Relaxed point defects in In2SnO5 (Pnma)

Each is one defect in a periodic cell, named by the atoms that it adds and removes. Nearby atoms may have rearranged, and its site needn't be the most stable one. Unless it was free, the lattice is the bulk crystal's, which may come from another functional.

Ir in place of one In atom (In31IrO80Sn16, charge +2, atomic moments summing to 1.9 μB), loosely relaxed in HSE06:
128
Lattice="7.239 -7.3509 0 7.239 7.3509 0 0 0 15.129" pbc="T T T"
O 8.191 -4.564 0.035
O 1.015 -0.98 0.041
O 8.315 -0.855 0.131
O 8.312 2.748 0.103
O 11.449 -0.936 0.536
O 11.704 2.779 0.469
O 4.047 -0.91 0.692
O 4.028 2.762 0.678
Sn 11.751 0.913 1.046
Sn 11.732 -2.768 1.084
Sn 4.47 -2.738 1.14
Sn 4.475 0.93 1.105
In 7.915 -6.441 1.337
In 7.932 -2.701 1.398
In 7.887 0.929 1.384
In 7.913 4.563 1.372
O 10.044 -2.692 2.285
O 2.76 0.91 2.336
O 10.098 0.962 2.285
O 10.019 4.507 2.31
O 13.126 0.921 2.511
O 5.785 0.914 2.614
O 5.839 4.602 2.571
O 7.914 -4.538 2.735
O 5.756 -2.749 2.663
O 7.89 -0.908 2.78
O 7.888 2.719 2.778
O 7.924 6.414 2.751
In 9.82 -4.598 3.569
In 2.544 -0.928 3.635
In 9.816 -0.86 3.586
In 9.764 2.72 3.67
In 6.17 -4.591 3.885
In 6.149 -0.92 3.919
In 13.437 -0.906 3.89
In 6.18 2.749 3.921
O 11.554 -0.838 4.737
O 4.302 2.775 4.739
O 4.251 -0.93 4.795
O 11.512 2.7 4.791
O 9.547 -2.737 4.899
O 9.329 0.852 4.945
O 9.445 4.585 4.98
O 2.217 1.017 5.053
O 6.49 -6.365 5.227
O 6.487 -2.797 5.252
O 6.387 0.851 5.277
O 6.446 4.644 5.254
In 4.236 -2.778 6.147
In 11.582 -2.727 6.123
In 4.294 0.937 6.153
In 11.585 0.92 6.181
Sn 8.234 -2.773 6.332
Sn 8.098 -6.346 6.528
Sn 8.067 0.85 6.501
Sn 8.122 4.612 6.493
O 7.737 2.745 6.892
O 7.874 6.477 7.007
O 7.695 -1.064 7.07
O 7.759 -4.459 7.185
O 11.919 -0.949 7.406
O 4.703 2.806 7.395
O 4.702 -4.482 7.456
O 4.705 -1.044 7.462
O 9.853 -2.74 7.648
O 9.84 0.911 7.629
O 9.801 4.573 7.711
O 2.631 0.965 7.763
O 6.541 -6.42 8.044
O 6.666 0.898 8.143
O 6.847 4.621 8.329
Sn 6.38 2.755 8.632
Sn 6.356 -0.941 8.725
Sn 13.59 -0.893 8.667
Sn 6.309 -4.625 8.757
In 2.995 -0.939 8.935
In 10.186 -0.915 8.947
In 3.027 2.794 8.926
In 10.188 2.733 8.956
O 6.576 -2.795 9.393
O 8.094 -0.802 9.863
O 8.065 2.746 9.866
O 7.993 -4.941 10.005
O 0.8 -0.74 9.959
O 12.212 -0.993 10.116
O 4.995 2.727 10.11
O 4.897 -4.752 10.163
O 4.954 -0.716 10.154
O 10.104 -2.844 10.34
O 2.984 -2.703 10.349
O 10.165 0.869 10.329
O 2.843 0.895 10.49
In 8.166 -2.753 11.067
Ir 1.1 0.867 11.239
In 8.296 0.926 11.188
In 8.313 4.586 11.156
In 4.778 -2.752 11.386
In 4.681 0.942 11.541
In 11.884 0.872 11.471
In 4.645 4.572 11.48
O 6.662 -6.622 12.057
O 6.586 4.647 12.304
O 8.705 -4.863 12.389
O 6.588 -2.834 12.41
O 1.51 -0.785 12.426
O 6.595 0.979 12.368
O 8.6 -0.923 12.534
O 8.67 2.804 12.499
O 4.488 -0.911 12.83
O 11.66 -0.905 12.777
O 11.712 2.71 12.789
O 4.423 2.766 12.799
In 6.599 -0.874 13.743
In 6.589 2.75 13.728
In 6.512 6.352 13.756
Sn 9.921 -4.619 13.978
In 6.344 -4.466 13.953
Sn 2.771 -0.915 14.007
Sn 9.964 -0.908 14.001
Sn 9.994 2.763 13.974
O 10.285 -2.772 14.415
O 3.112 -2.766 14.491
O 3.054 0.922 14.535
O 10.349 0.94 14.502
O 13.454 0.864 14.872
O 6.177 0.947 15.031
O 6.182 4.518 14.983
O 6.214 -2.59 15.094

Ir in place of one In atom (In31IrO80Sn16, charge +1, atomic moments summing to 0.9 μB), loosely relaxed in HSE06:
128
Lattice="7.239 -7.3509 0 7.239 7.3509 0 0 0 15.129" pbc="T T T"
O 8.245 -4.603 0.038
O 1.025 -0.919 0.072
O 8.286 -0.914 0.127
O 8.279 2.759 0.106
O 11.398 -0.936 0.557
O 4.121 2.76 0.621
O 11.428 2.759 0.576
O 4.11 -0.92 0.659
Sn 4.474 -2.755 1.118
Sn 11.74 -2.762 1.075
Sn 4.497 0.923 1.098
Sn 11.722 0.906 1.058
In 7.889 -6.435 1.356
In 7.925 -2.74 1.374
In 7.893 0.913 1.385
In 7.905 4.589 1.371
O 2.766 -2.787 2.314
O 10.048 -2.743 2.283
O 2.783 0.914 2.312
O 10.05 0.919 2.298
O 13.075 0.923 2.541
O 5.801 0.909 2.614
O 5.834 4.605 2.573
O 7.892 -4.562 2.733
O 5.739 -2.766 2.657
O 7.879 -0.95 2.779
O 7.885 2.726 2.782
O 7.9 6.438 2.769
In 9.808 -4.609 3.569
In 2.54 -0.922 3.625
In 9.8 -0.89 3.592
In 9.763 2.731 3.654
In 6.154 -4.59 3.899
In 6.15 -0.933 3.932
In 13.417 -0.911 3.909
In 6.177 2.746 3.931
O 4.245 -0.92 4.805
O 11.533 -0.865 4.754
O 11.494 2.713 4.803
O 4.29 2.75 4.754
O 9.528 -2.754 4.905
O 9.345 0.855 4.951
O 2.179 1 4.995
O 9.441 4.59 4.985
O 6.448 -6.371 5.232
O 6.476 -2.784 5.259
O 6.392 0.857 5.277
O 6.422 4.616 5.258
In 4.229 -2.769 6.165
In 11.568 -2.748 6.157
In 4.288 0.934 6.153
In 11.564 0.917 6.183
Sn 8.228 -2.769 6.354
Sn 8.094 -6.365 6.496
Sn 8.078 0.865 6.497
Sn 8.113 4.61 6.491
O 7.743 2.749 6.901
O 7.71 -1.037 7.049
O 7.797 6.469 6.958
O 7.747 -4.488 7.116
O 11.909 -0.944 7.425
O 4.68 2.783 7.427
O 4.702 -4.477 7.486
O 4.718 -1.044 7.477
O 9.845 0.928 7.641
O 9.844 -2.755 7.659
O 2.622 0.912 7.686
O 9.794 4.601 7.717
O 6.566 -6.418 8.067
O 6.672 0.913 8.146
O 6.815 4.623 8.292
Sn 6.373 2.763 8.648
Sn 6.376 -0.926 8.716
Sn 13.598 -0.889 8.673
Sn 6.35 -4.621 8.758
In 3.015 -0.918 8.959
In 10.203 -0.898 8.963
In 2.973 2.744 8.973
In 10.208 2.76 8.97
O 6.786 -2.78 9.197
O 8.122 -0.745 9.865
O 8.075 2.77 9.866
O 8.068 -4.905 9.969
O 0.801 -0.747 9.975
O 12.229 -0.965 10.124
O 5.017 2.749 10.131
O 4.967 -4.669 10.197
O 4.998 -0.774 10.173
O 10.125 -2.798 10.346
O 10.21 0.931 10.344
O 2.984 -2.689 10.359
O 2.891 0.952 10.403
In 8.165 -2.744 10.989
Ir 1.117 0.855 11.242
In 8.32 0.955 11.207
In 8.316 4.593 11.179
In 4.73 -2.761 11.48
In 4.687 0.943 11.513
In 11.929 0.901 11.489
In 4.653 4.59 11.482
O 6.642 -6.604 12.204
O 6.58 4.619 12.304
O 8.669 -4.886 12.422
O 6.618 -2.836 12.358
O 6.586 1.002 12.357
O 8.574 -0.897 12.532
O 1.461 -0.825 12.462
O 8.697 2.806 12.505
O 4.492 -0.929 12.825
O 11.639 -0.917 12.771
O 11.718 2.739 12.828
O 4.419 2.771 12.783
In 6.599 -0.897 13.739
In 6.58 2.765 13.728
In 6.565 6.416 13.703
In 6.5 -4.563 13.793
Sn 2.759 -0.904 14.007
Sn 9.949 -0.928 13.984
Sn 2.713 2.72 13.966
Sn 9.99 2.76 14.021
O 10.271 -2.782 14.428
O 3.077 -2.745 14.48
O 3.121 0.916 14.507
O 10.301 0.913 14.488
O 13.418 0.915 14.932
O 6.201 -2.72 15.05
O 6.204 0.923 15.022
O 6.199 4.582 14.974

Ir in place of one In atom (In31IrO80Sn16), loosely relaxed in HSE06:
128
Lattice="7.239 -7.3509 0 7.239 7.3509 0 0 0 15.129" pbc="T T T"
O 8.266 -4.599 0.087
O 1.026 -0.917 0.086
O 8.269 -0.925 0.121
O 8.269 2.759 0.121
O 4.146 -0.92 0.612
O 11.369 -0.927 0.609
O 4.148 2.757 0.611
O 11.368 2.765 0.611
Sn 4.491 -2.752 1.089
Sn 11.731 -2.762 1.089
Sn 4.499 0.919 1.094
Sn 11.715 0.919 1.088
In 7.893 -6.434 1.377
In 7.902 -2.761 1.374
In 7.892 0.916 1.392
In 7.901 4.596 1.373
O 2.794 -2.763 2.309
O 10.034 -2.761 2.309
O 2.793 0.914 2.298
O 10.024 0.913 2.309
O 5.804 -2.762 2.602
O 5.821 0.919 2.596
O 13.039 0.919 2.589
O 5.805 4.599 2.601
O 7.886 -4.598 2.766
O 7.886 -0.937 2.789
O 7.886 2.764 2.788
O 7.886 6.426 2.765
In 9.788 -4.599 3.611
In 2.549 -0.921 3.61
In 9.778 -0.912 3.641
In 9.779 2.743 3.639
In 6.155 -4.597 3.915
In 6.17 -0.931 3.943
In 13.395 -0.924 3.915
In 6.17 2.762 3.942
O 4.273 -0.928 4.775
O 11.509 -0.904 4.79
O 11.508 2.727 4.791
O 4.274 2.754 4.775
O 2.185 0.918 4.925
O 9.444 -2.763 4.978
O 9.393 0.917 4.951
O 9.445 4.6 4.977
O 6.438 -6.438 5.225
O 6.431 -2.797 5.282
O 6.404 0.913 5.257
O 6.43 4.622 5.282
In 4.271 -2.769 6.168
In 11.509 -2.751 6.169
In 4.314 0.916 6.168
In 11.59 0.914 6.228
Sn 8.123 -6.435 6.43
Sn 8.135 -2.776 6.49
Sn 8.112 0.918 6.475
Sn 8.136 4.609 6.489
O 7.739 -0.935 6.934
O 7.737 2.77 6.934
O 7.829 -4.616 7.017
O 7.826 6.446 7.015
O 4.689 -0.972 7.444
O 4.691 2.804 7.445
O 4.681 -4.533 7.465
O 11.915 -0.985 7.467
O 2.636 0.918 7.626
O 9.826 -2.76 7.706
O 9.849 0.922 7.67
O 9.827 4.598 7.705
O 6.513 -6.437 8.042
O 6.681 0.918 8.172
O 6.886 -2.789 8.401
O 6.886 4.62 8.398
Sn 6.386 -4.632 8.715
Sn 6.372 -0.932 8.668
Sn 6.373 2.766 8.67
Sn 6.384 6.461 8.716
In 2.966 -0.891 8.957
In 10.214 -0.924 8.974
In 2.967 2.729 8.958
In 10.217 2.764 8.974
O 8.079 -0.877 9.883
O 8.081 2.718 9.883
O 8.076 -4.784 9.96
O 0.837 -0.737 9.96
O 5.029 -4.584 10.175
O 5.033 -0.917 10.157
O 12.266 -0.934 10.175
O 5.032 2.749 10.158
O 2.925 0.919 10.322
O 10.181 -2.776 10.363
O 2.945 -2.734 10.363
O 10.226 0.923 10.353
In 8.276 -2.77 11.145
In 8.28 4.607 11.147
Ir 1.108 0.919 11.245
In 8.315 0.92 11.195
In 4.678 -2.749 11.507
In 4.66 0.919 11.485
In 11.958 0.921 11.491
In 4.677 4.592 11.507
O 6.612 -6.426 12.325
O 6.589 -2.758 12.326
O 6.565 0.922 12.332
O 6.59 4.604 12.325
O 8.62 -4.727 12.476
O 8.64 -0.927 12.526
O 1.379 -0.782 12.478
O 8.64 2.759 12.527
O 4.422 -0.912 12.794
O 11.675 -0.914 12.813
O 4.423 2.758 12.794
O 11.675 2.762 12.813
In 6.568 -4.618 13.711
In 6.579 -0.913 13.723
In 6.578 2.754 13.724
In 6.566 6.461 13.71
Sn 2.719 -0.893 13.986
Sn 9.97 -0.924 14.016
Sn 2.719 2.734 13.986
Sn 9.97 2.763 14.017
O 10.298 -2.775 14.46
O 3.057 -2.736 14.46
O 3.094 0.92 14.512
O 10.304 0.92 14.499
O 6.195 -2.759 14.994
O 6.204 0.92 15
O 13.421 0.921 15.008
O 6.196 4.601 14.993
